Relaxed structures: NaSbO3/BiAlO3 on CaTiO3(001)

Each layer is strained to the substrate's lattice, and an alloy is one ordered cell. In a superlattice, the layers' middles were held while the interfaces relaxed.

Bulk BiAlO3, strained in its (001) plane, started from a⁻a⁻c⁺ tilts (BiAlO3), relaxed in r2SCAN:
{"group": "Pnma", "cell": {"a": 5.401, "b": 7.486, "c": 5.401}, "sites": [["Al", "4a", 0, 0, 0], ["Bi", "4c", 0.0401, 0.75, 0.4927], ["O", "4c", 0.0166, 0.25, 0.0645], ["O", "8d", 0.2222, 0.035, 0.7222]]}

Bulk BiAlO3, strained in its (001) plane, started from a⁻a⁻c⁻ tilts (BiAlO3), relaxed in r2SCAN:
{"group": "C2/c", "cell": {"a": 9.218, "b": 5.401, "c": 5.401, "beta": 125.85}, "sites": [["Al", "4d", 0.25, 0.25, 0.5], ["Bi", "4e", 0, 0.2668, 0.75], ["O", "4e", 0, 0.1831, 0.25], ["O", "8f", 0.2094, 0.4997, 0.209]]}

A superlattice of the two layers (11 Al, 11 Bi, 13 Na, 72 O and 13 Sb atoms), relaxed in r2SCAN:
120
Lattice="5.401 0 0 0 5.401 0 0 0 45.594" pbc="T T T"
O 3.893 1.215 0.318
O 4.223 3.943 0.308
O 0.328 0.132 1.858
Bi 5.373 2.42 1.873
O 2.352 2.793 1.886
Bi 2.733 5.225 1.908
O 3.925 1.249 3.499
O 4.141 3.959 3.511
Al 5.389 5.395 3.75
Al 2.716 2.722 3.788
O 1.232 1.48 4.006
O 1.462 4.174 4.008
Bi 2.662 0.215 5.625
O 3.041 2.614 5.633
Bi 0.049 2.918 5.62
O 5.06 5.319 5.624
O 1.2 1.5 7.224
O 1.501 4.201 7.224
Al 0 0 7.486
Al 2.7 2.7 7.486
O 3.9 1.2 7.749
O 4.201 3.901 7.749
O 0.349 0.09 9.358
Bi 5.362 2.484 9.358
O 2.352 2.79 9.358
Bi 2.74 5.184 9.358
O 3.9 1.2 10.967
O 4.201 3.901 10.967
Al 0 0 11.23
Al 2.7 2.7 11.23
O 1.2 1.5 11.492
O 1.501 4.201 11.492
Bi 2.661 0.217 13.101
O 3.049 2.611 13.101
Bi 0.039 2.917 13.101
O 5.052 5.311 13.101
O 1.231 1.492 14.702
O 1.536 4.224 14.744
Al 2.708 2.7 14.955
Al 5.383 5.398 14.963
O 3.943 1.228 15.229
O 4.231 3.891 15.164
O 0.337 0.055 16.828
Bi 5.198 2.465 16.798
O 2.493 2.834 16.833
Bi 2.569 5.114 16.886
O 3.997 1.289 18.455
O 4.237 3.899 18.547
Al 0.015 0.033 18.719
Al 2.677 2.657 18.722
O 1.212 1.501 18.896
O 1.492 4.179 18.907
Bi 0.007 2.881 20.275
Na 2.692 0.127 20.424
O 3.065 2.588 20.614
O 5.037 5.333 20.616
O 1.635 4.308 22.18
O 1.087 1.62 22.253
Sb 2.721 2.69 22.545
Sb 0.01 5.397 22.541
O 3.802 1.088 22.9
O 4.35 3.77 22.854
O 0.484 0.109 24.456
Na 5.382 2.488 24.467
O 2.246 2.843 24.457
Na 2.745 5.194 24.466
O 3.799 1.099 26.024
O 4.322 3.798 26.025
Sb 2.711 2.702 26.375
Sb 0.008 5.4 26.375
O 1.093 1.608 26.708
O 1.623 4.307 26.721
Na 2.669 0.209 28.298
O 3.179 2.571 28.288
Na 0.042 2.908 28.292
O 4.932 5.275 28.287
O 1.085 1.607 29.863
O 1.616 4.308 29.863
Sb 0 0 30.205
Sb 2.7 2.7 30.205
O 3.785 1.093 30.548
O 4.316 3.794 30.548
O 0.467 0.125 32.129
Na 5.365 2.495 32.129
O 2.234 2.826 32.129
Na 2.737 5.195 32.129
O 3.785 1.093 33.71
O 4.316 3.794 33.71
Sb 0 0 34.053
Sb 2.7 2.7 34.053
O 1.085 1.607 34.395
O 1.616 4.308 34.395
Na 2.664 0.206 35.976
O 3.167 2.575 35.976
Na 0.036 2.906 35.976
O 4.934 5.276 35.976
O 1.085 1.6 37.546
O 1.611 4.304 37.543
Sb 2.697 2.699 37.887
Sb 0 5.398 37.906
O 3.783 1.093 38.236
O 4.312 3.791 38.236
O 0.466 0.12 39.828
Na 5.356 2.482 39.817
O 2.213 2.829 39.792
Na 2.735 5.193 39.813
O 3.784 1.091 41.38
O 4.312 3.788 41.386
Sb 2.696 2.694 41.69
Sb 5.397 5.396 41.77
O 1.095 1.608 42.074
O 1.623 4.292 42.079
Na 2.701 0.164 43.641
O 3.171 2.564 43.614
Na 0.03 2.901 43.644
O 4.998 5.297 43.671
Al 0.025 0.003 45.443
O 1.059 1.638 45.374
O 1.602 4.372 45.368
Sb 2.677 2.74 45.467
